Relaxed structures: I-42d CdGeAs2(110) on Fm-3m NaF(100)

2 cells of CdGeAs2(110) on 9 of NaF(100), with [1-11] along [01-3]; the film is strained by +2.3% and −4.3% in the plane and +0.6% along its normal. The learned potential PET-MAD placed the film on the substrate, for up to three pairs of terminations. DFT then relaxed up to 6 Å on each side of the interface, with the rest of the substrate held and the rest of the film rigid, and the same atoms of each slab alone.

The interface (44 As, 22 Cd, 72 F, 22 Ge and 72 Na atoms), relaxed in r2SCAN+rVV10:
232
Lattice="3.2144 6.4288 0 -12.8575 3.2144 0 0 0 56" pbc="T T F"
F -9.641 3.213 7.619
F -6.427 3.213 7.619
F -3.212 3.213 7.619
F 0.002 3.213 7.619
F -9.641 6.427 7.619
F -6.427 6.427 7.619
F -3.212 6.427 7.619
F 0.002 6.427 7.619
F -9.641 9.641 7.619
Na -4.821 1.605 7.655
Na -1.607 1.605 7.655
Na -11.25 4.819 7.655
Na -8.035 4.819 7.655
Na -4.821 4.819 7.655
Na -1.607 4.819 7.655
Na 1.608 4.819 7.655
Na -8.035 8.033 7.655
Na -4.821 8.033 7.655
F -4.814 1.611 9.935
F -1.6 1.611 9.935
Na -12.852 3.217 9.929
Na -9.637 3.217 9.929
Na -6.423 3.217 9.929
Na -3.209 3.217 9.929
Na 0.006 3.217 9.929
F -11.243 4.825 9.935
F -8.028 4.825 9.935
F -4.814 4.825 9.935
F -1.6 4.825 9.935
F 1.615 4.825 9.935
Na -9.637 6.432 9.929
Na -6.423 6.432 9.929
Na -3.209 6.432 9.929
Na 0.006 6.432 9.929
F -8.028 8.04 9.935
F -4.814 8.04 9.935
F 0 0 12.223
Na -4.822 1.607 12.223
Na -1.607 1.607 12.223
F -9.643 3.214 12.223
F -6.429 3.214 12.223
F -3.214 3.214 12.223
F 0 3.214 12.223
Na -11.25 4.822 12.223
Na -8.036 4.822 12.223
Na -4.822 4.822 12.223
Na -1.607 4.822 12.223
Na 1.607 4.822 12.223
F -9.643 6.429 12.223
F -6.429 6.429 12.223
F -3.214 6.429 12.223
F 0 6.429 12.223
Na -8.036 8.036 12.223
Na -4.822 8.036 12.223
Na 0 0 14.496
F -4.822 1.607 14.496
F -1.607 1.607 14.496
Na -9.643 3.214 14.496
Na -6.429 3.214 14.496
Na -3.214 3.214 14.496
Na 0 3.214 14.496
F -11.25 4.822 14.496
F -8.036 4.822 14.496
F -4.822 4.822 14.496
F -1.607 4.822 14.496
F 1.607 4.822 14.496
Na -9.643 6.429 14.496
Na -6.429 6.429 14.496
Na -3.214 6.429 14.496
Na 0 6.429 14.496
F -8.036 8.036 14.496
F -4.822 8.036 14.496
F 0 0 16.769
Na -4.822 1.607 16.769
Na -1.607 1.607 16.769
F -9.643 3.214 16.769
F -6.429 3.214 16.769
F -3.214 3.214 16.769
F 0 3.214 16.769
Na -11.25 4.822 16.769
Na -8.036 4.822 16.769
Na -4.822 4.822 16.769
Na -1.607 4.822 16.769
Na 1.607 4.822 16.769
F -9.643 6.429 16.769
F -6.429 6.429 16.769
F -3.214 6.429 16.769
F 0 6.429 16.769
Na -8.036 8.036 16.769
Na -4.822 8.036 16.769
Na -9.643 3.214 19.049
F -11.255 4.822 19.039
Na -9.643 6.429 19.044
F -8.037 8.039 19.046
Na -0.006 0.001 19.055
F -4.82 1.612 19.055
F -1.619 1.61 19.073
Na -6.433 3.217 19.065
Na -3.208 3.217 19.069
Na -0.006 3.214 19.055
F -8.028 4.816 19.057
F -4.817 4.816 19.07
F -1.614 4.828 19.076
F 1.596 4.827 19.054
Na -6.431 6.433 19.055
Na -3.218 6.431 19.06
Na -0.001 6.429 19.067
F -4.814 8.035 19.064
F -0.015 0.004 21.339
Na -4.817 1.623 21.292
F -9.643 3.21 21.322
F -0.014 3.223 21.334
Na -11.256 4.822 21.302
Na -8.03 4.812 21.347
Na -4.826 4.822 21.347
Na 1.598 4.826 21.332
F -9.642 6.429 21.299
F -6.425 6.429 21.33
Na -8.043 8.038 21.33
Na -1.604 1.615 21.385
F -6.409 3.181 21.406
F -3.235 3.197 21.416
Na -1.614 4.814 21.373
F -3.187 6.459 21.374
F -0.031 6.464 21.4
Na -4.831 8.043 21.36
F -11.25 4.839 23.526
Na -9.66 3.203 23.607
Na 0.01 3.223 23.633
F -8.078 4.831 23.61
F -4.853 4.808 23.562
F 1.616 4.801 23.578
F -1.588 4.864 23.642
Na -9.649 6.437 23.561
Na -6.441 6.421 23.617
Na -3.25 6.431 23.631
F -8.032 8.014 23.597
F -4.817 8.041 23.646
F -1.621 1.637 23.684
Na 0.052 6.406 23.704
Na -9.647 9.623 23.653
Na -6.465 3.253 23.8
Na -3.207 3.273 23.795
F -4.794 1.6 24.404
As -11.38 4.105 26.285
As -3.329 5.509 26.42
As -7.057 4.802 26.747
As 1.019 6.436 26.748
Cd -1.498 7.373 26.713
Cd -9.508 5.66 27.184
Ge -0.465 1.616 27.29
Ge -5.273 6.38 27.273
Cd -11.287 2.975 28.731
As -5.69 8.27 28.71
As -0.856 3.464 28.767
Ge -7.136 3.554 28.835
Ge 0.858 5.217 28.836
As -4.982 2.485 28.916
Cd -3.274 4.493 28.874
As -9.81 7.433 29.044
As -7.397 4.931 30.843
As 0.626 6.558 30.859
Ge -4.722 1.223 30.978
Cd -0.767 2.01 30.983
Ge -9.53 6.039 31.012
Cd -5.62 6.857 30.957
As -11.204 4.244 31.084
As -3.198 5.875 31.115
As -4.793 2.642 32.967
As -9.614 7.464 32.967
Ge -11.165 2.829 33.081
Cd -7.189 3.634 33.11
Ge -3.129 4.437 33.081
Cd 0.847 5.242 33.11
As -0.985 3.369 33.211
As -5.807 8.191 33.211
As -11.435 4.173 35.093
As -3.399 5.781 35.093
Cd -4.78 1.226 35.196
Ge -0.722 2.024 35.223
Cd -9.602 6.047 35.196
Ge -5.543 6.845 35.223
As -7.205 5.052 35.337
As 0.831 6.66 35.337
As -0.775 3.446 37.206
As -5.596 8.267 37.206
Cd -11.207 2.831 37.348
Ge -7.147 3.633 37.32
Cd -3.171 4.438 37.348
Ge 0.889 5.24 37.32
As -5.003 2.566 37.45
As -9.825 7.388 37.45
As -7.417 4.977 39.331
As 0.619 6.584 39.331
Cd -0.762 2.029 39.434
Cd -5.584 6.851 39.434
Ge -4.74 1.22 39.461
Ge -9.561 6.042 39.461
As -11.223 4.249 39.576
As -3.187 5.856 39.576
As -4.793 2.642 41.444
As -9.614 7.464 41.444
Ge -11.165 2.829 41.558
Cd -7.189 3.634 41.587
Ge -3.129 4.437 41.558
Cd 0.847 5.242 41.587
As -0.985 3.369 41.688
As -5.807 8.191 41.688
Cd -4.767 1.21 43.64
As -11.435 4.167 43.6
As -3.4 5.774 43.6
Cd -9.588 6.031 43.64
Ge -0.74 2.01 43.684
Ge -5.562 6.832 43.684
As -7.2 5.013 43.812
As 0.836 6.62 43.812
As -0.806 3.46 45.635
As -5.628 8.282 45.635
Ge -7.098 3.581 45.818
Ge 0.938 5.188 45.818
As -4.92 2.553 45.918
As -9.741 7.375 45.918
Cd -11.191 2.934 45.965
Cd -3.155 4.541 45.965
Cd -0.643 1.624 47.474
Ge -9.634 5.529 47.455
Cd -5.464 6.446 47.474
Ge -1.598 7.136 47.455
As -7.428 4.716 47.947
As 0.608 6.324 47.947
As -11.188 4.101 48.397
As -3.152 5.708 48.397

The strained slab of I-42d CdGeAs2(110) alone (44 As, 22 Cd and 22 Ge atoms), relaxed in r2SCAN+rVV10:
88
Lattice="3.2144 6.4288 0 -12.8575 3.2144 0 0 0 35.84" pbc="T T F"
As -11.427 4.031 6.824
As -3.39 5.639 6.825
As -7.078 4.788 7.336
As 0.958 6.395 7.335
Cd -9.571 5.597 7.749
Cd -1.534 7.205 7.749
Ge -0.496 1.572 7.849
Ge -5.317 6.393 7.851
Cd -11.285 2.939 9.293
As -0.869 3.421 9.349
Cd -3.249 4.547 9.295
Ge -7.173 3.562 9.434
Ge 0.863 5.17 9.433
As -5.691 8.242 9.351
As -4.986 2.569 9.62
As -9.808 7.391 9.62
As -7.424 4.924 11.449
As 0.616 6.531 11.449
Ge -4.729 1.203 11.608
Cd -0.788 1.992 11.582
Ge -9.554 6.024 11.608
Cd -5.609 6.811 11.583
As -11.225 4.222 11.663
As -3.186 5.83 11.664
As -4.806 2.63 13.565
As -9.628 7.452 13.565
Ge -11.178 2.817 13.679
Cd -7.202 3.623 13.707
Ge -3.142 4.425 13.679
Cd 0.834 5.23 13.707
As -0.998 3.358 13.809
As -5.82 8.179 13.809
As -11.448 4.162 15.691
As -3.413 5.769 15.691
Cd -4.793 1.214 15.793
Ge -0.735 2.012 15.82
Cd -9.615 6.035 15.793
Ge -5.556 6.834 15.82
As -7.219 5.04 15.935
As 0.817 6.648 15.935
As -0.788 3.434 17.803
As -5.609 8.255 17.803
Cd -11.22 2.819 17.946
Ge -7.16 3.621 17.917
Cd -3.184 4.426 17.946
Ge 0.876 5.228 17.917
As -5.016 2.554 18.047
As -9.838 7.376 18.047
As -7.43 4.965 19.929
As 0.605 6.572 19.929
Cd -0.775 2.017 20.032
Cd -5.597 6.839 20.032
Ge -4.753 1.208 20.059
Ge -9.575 6.03 20.059
As -11.237 4.237 20.173
As -3.201 5.844 20.173
As -4.806 2.63 22.042
As -9.628 7.452 22.042
Ge -11.178 2.817 22.156
Cd -7.202 3.623 22.184
Ge -3.142 4.425 22.156
Cd 0.834 5.23 22.184
As -0.998 3.358 22.286
As -5.82 8.179 22.286
Cd -4.78 1.198 24.238
As -11.449 4.155 24.197
As -3.413 5.762 24.197
Cd -9.601 6.019 24.238
Ge -0.753 1.999 24.281
Ge -5.575 6.82 24.281
As -7.213 5.001 24.41
As 0.823 6.609 24.41
As -0.819 3.448 26.232
As -5.641 8.27 26.232
Ge -7.111 3.569 26.415
Ge 0.925 5.176 26.415
As -4.933 2.541 26.515
As -9.755 7.363 26.515
Cd -11.204 2.922 26.562
Cd -3.168 4.529 26.562
Cd -0.656 1.612 28.071
Ge -9.647 5.517 28.052
Cd -5.478 6.434 28.071
Ge -1.611 7.124 28.052
As -7.441 4.704 28.545
As 0.594 6.312 28.545
As -11.201 4.089 28.995
As -3.166 5.696 28.995
